Relaxed structures: I4/mmm Na2HgO2(001) on Fd-3m Si(111)

6 cells of Na2HgO2(001) on 5 of Si(111), with [100] along [1-21]; the film is strained by −0.7% and −4.4% in the plane and +0.8% along its normal. The learned potential PET-MAD placed the film on the substrate, for up to three pairs of terminations. DFT then relaxed up to 6 Å on each side of the interface, with the rest of the substrate held and the rest of the film rigid, and the same atoms of each slab alone.

The interface (5 H, 18 Hg, 36 Na, 36 O and 80 Si atoms), relaxed in r2SCAN+rVV10:
175
Lattice="0 6.6516 0 -9.6007 -3.3258 0 0 0 60.48" pbc="T T F"
H -9.589 -3.32 7.659
H -7.669 0.006 7.659
H -3.829 0.006 7.659
H -5.749 3.332 7.659
H -1.909 3.332 7.659
Si -9.592 -3.322 9.152
Si -7.672 0.004 9.152
Si -3.832 0.004 9.152
Si -5.752 3.33 9.152
Si -1.911 3.33 9.152
Si -7.673 -2.215 9.909
Si -9.593 1.111 9.909
Si -5.753 1.111 9.909
Si -1.913 1.111 9.909
Si -3.833 4.437 9.909
Si -7.671 -2.214 12.258
Si -9.591 1.112 12.258
Si -5.751 1.112 12.258
Si -1.911 1.112 12.258
Si -3.831 4.438 12.258
Si -9.591 -1.106 13.037
Si -5.751 -1.106 13.037
Si -7.671 2.22 13.037
Si -3.831 2.22 13.037
Si -1.911 5.546 13.037
Si -5.76 -1.109 15.384
Si -7.681 2.217 15.384
Si -3.84 2.217 15.384
Si 0 2.217 15.384
Si -1.92 5.543 15.384
Si -7.681 0 16.168
Si -3.84 0 16.168
Si 0 0 16.168
Si -5.76 3.326 16.168
Si -1.92 3.326 16.168
Si -7.681 0 18.519
Si -3.84 0 18.519
Si 0 0 18.519
Si -5.76 3.326 18.519
Si -1.92 3.326 18.519
Si -7.681 -2.217 19.303
Si -5.76 1.109 19.303
Si -1.92 1.109 19.303
Si -3.84 4.434 19.303
Si 0 4.434 19.303
Si -7.681 -2.217 21.655
Si -5.76 1.109 21.655
Si -1.92 1.109 21.655
Si -3.84 4.434 21.655
Si 0 4.434 21.655
Si -5.76 -1.109 22.439
Si -7.681 2.217 22.439
Si -3.84 2.217 22.439
Si 0 2.217 22.439
Si -1.92 5.543 22.439
Si -5.76 -1.109 24.791
Si -7.681 2.217 24.791
Si -3.84 2.217 24.791
Si 0 2.217 24.791
Si -1.92 5.543 24.791
Si -7.681 0 25.575
Si -3.84 0 25.575
Si 0 0 25.575
Si -5.76 3.326 25.575
Si -1.92 3.326 25.575
Si -7.668 0.029 27.936
Si -3.841 -0.007 27.928
Si -0.002 0.011 27.925
Si -5.759 3.32 27.928
Si -1.933 3.358 27.937
Si -7.68 -2.201 28.662
Si -9.599 1.131 28.737
Si -5.737 1.115 28.746
Si -1.921 1.127 28.662
Si -3.862 4.441 28.747
Si -7.705 -2.187 31
Si -1.904 1.136 31
Si -5.671 1.077 31.127
Si -3.935 4.404 31.128
Si -0.002 4.362 31.154
Si -7.647 2.207 31.467
Si -1.951 5.532 31.47
Si -5.868 -1.12 31.979
Si 0 2.134 31.969
Si -3.731 2.207 31.979
O -6.125 -1.134 33.564
O -0.001 2.112 33.574
O -3.477 2.193 33.564
Na -7.949 0.527 34.473
Na -1.634 0.479 34.49
Na -7.969 3.805 34.49
Na -1.653 3.853 34.473
Na -4.793 0.528 34.585
Na -4.81 3.854 34.585
O -0.001 5.475 34.998
O -6.313 2.182 35.113
O -3.289 5.508 35.113
Hg -0.004 2.177 36.907
Hg -0.002 5.494 37.002
Hg -6.356 2.184 37.106
Hg -3.249 5.509 37.106
Hg -6.912 -1.146 37.158
Hg -2.696 2.18 37.158
O -0.003 5.511 38.986
O -6.319 -1.14 39.139
O -6.436 2.186 39.076
O -3.288 2.186 39.139
O -0.003 2.186 39.071
O -3.171 5.511 39.075
Na -8.019 0.52 39.483
Na -4.804 0.523 39.453
Na -1.587 0.525 39.482
Na -4.804 3.849 39.453
Na -1.588 3.845 39.483
Na -8.02 3.85 39.483
Na -6.404 -1.14 41.427
Na -6.404 2.186 41.427
Na -3.204 2.186 41.427
Na -0.003 2.186 41.427
Na -3.204 5.512 41.427
Na -0.003 5.512 41.427
O -8.004 0.523 41.814
O -4.803 0.523 41.814
O -1.603 0.523 41.814
O -8.004 3.849 41.814
O -4.803 3.849 41.814
O -1.603 3.849 41.814
Hg -8.004 0.523 43.812
Hg -4.804 0.523 43.812
Hg -1.603 0.523 43.812
Hg -8.004 3.849 43.812
Hg -4.804 3.849 43.812
Hg -1.603 3.849 43.812
O -8.004 0.523 45.811
O -4.804 0.523 45.811
O -1.604 0.523 45.811
O -8.004 3.849 45.811
O -4.804 3.849 45.811
O -1.604 3.849 45.811
Na -6.404 -1.14 46.197
Na -6.404 2.186 46.197
Na -3.204 2.186 46.197
Na -0.003 2.186 46.197
Na -3.204 5.512 46.197
Na -0.003 5.512 46.197
Na -8.004 0.523 48.134
Na -4.804 0.523 48.134
Na -1.603 0.523 48.134
Na -8.004 3.849 48.134
Na -4.804 3.849 48.134
Na -1.603 3.849 48.134
O -6.404 -1.14 48.504
O -6.404 2.186 48.504
O -3.204 2.186 48.504
O -0.004 2.186 48.504
O -3.204 5.512 48.504
O -0.004 5.512 48.504
Hg -9.599 -1.139 50.49
Hg -6.399 -1.139 50.49
Hg -9.599 2.187 50.49
Hg -6.399 2.187 50.49
Hg -3.199 2.187 50.49
Hg -3.199 5.513 50.49
O -9.594 -1.139 52.484
O -6.393 -1.139 52.484
O -9.594 2.186 52.484
O -6.393 2.186 52.484
O -3.193 2.186 52.484
O -3.193 5.512 52.484
Na -7.995 0.524 52.822
Na -4.795 0.524 52.822
Na -1.595 0.524 52.822
Na -7.995 3.849 52.822
Na -4.795 3.849 52.822
Na -1.595 3.849 52.822

The strained slab of I4/mmm Na2HgO2(001) alone (18 Hg, 36 Na and 36 O atoms), relaxed in r2SCAN+rVV10:
90
Lattice="0 6.6516 0 -9.6007 -3.3258 0 0 0 32" pbc="T T F"
Na -7.994 0.531 6.971
Na -4.794 0.531 6.971
Na -1.594 0.531 6.972
Na -7.994 3.856 6.971
Na -4.794 3.856 6.971
Na -1.594 3.856 6.972
O -9.594 -1.132 7.324
O -6.393 -1.132 7.323
O -9.594 2.194 7.324
O -6.393 2.194 7.324
O -3.193 2.194 7.324
O -3.193 5.519 7.324
Hg -6.4 -1.133 9.306
Hg -6.4 2.193 9.308
Hg -3.2 2.193 9.307
Hg 0.001 2.193 9.308
Hg -3.2 5.519 9.308
Hg 0.001 5.519 9.308
O -6.407 -1.134 11.286
O -6.407 2.192 11.287
O -3.207 2.192 11.287
O -0.006 2.192 11.287
O -3.207 5.518 11.287
O -0.006 5.518 11.287
Na -8.006 0.529 11.68
Na -4.807 0.529 11.68
Na -1.607 0.529 11.68
Na -8.007 3.855 11.681
Na -4.807 3.855 11.68
Na -1.606 3.855 11.681
Na -6.405 -1.132 13.617
Na -6.405 2.194 13.617
Na -3.205 2.194 13.617
Na -0.005 2.194 13.617
Na -3.205 5.52 13.617
Na -0.005 5.52 13.617
O -8.005 0.531 14.003
O -4.805 0.531 14.003
O -1.605 0.531 14.003
O -8.005 3.857 14.003
O -4.805 3.857 14.003
O -1.605 3.857 14.003
Hg -8.005 0.531 16.002
Hg -4.805 0.531 16.002
Hg -1.605 0.531 16.002
Hg -8.005 3.857 16.002
Hg -4.805 3.857 16.002
Hg -1.605 3.857 16.002
O -8.005 0.531 18.001
O -4.805 0.531 18.001
O -1.605 0.531 18.001
O -8.005 3.857 18.001
O -4.805 3.857 18.001
O -1.605 3.857 18.001
Na -6.405 -1.132 18.387
Na -6.405 2.194 18.387
Na -3.205 2.194 18.387
Na -0.005 2.194 18.387
Na -3.205 5.52 18.387
Na -0.005 5.52 18.387
Na -8.005 0.531 20.323
Na -4.805 0.531 20.323
Na -1.605 0.531 20.323
Na -8.005 3.857 20.323
Na -4.805 3.857 20.323
Na -1.605 3.857 20.323
O -6.405 -1.132 20.694
O -6.405 2.194 20.694
O -3.205 2.194 20.694
O -0.005 2.194 20.694
O -3.205 5.52 20.694
O -0.005 5.52 20.694
Hg -6.4 -1.131 22.679
Hg -6.4 2.195 22.679
Hg -3.2 2.195 22.679
Hg 0 2.195 22.679
Hg -3.2 5.521 22.679
Hg 0 5.521 22.679
O -9.595 -1.131 24.674
O -6.395 -1.131 24.674
O -9.595 2.194 24.674
O -6.395 2.194 24.674
O -3.195 2.194 24.674
O -3.195 5.52 24.674
Na -7.997 0.532 25.012
Na -4.796 0.532 25.012
Na -1.596 0.532 25.012
Na -7.997 3.857 25.012
Na -4.796 3.857 25.012
Na -1.596 3.857 25.012
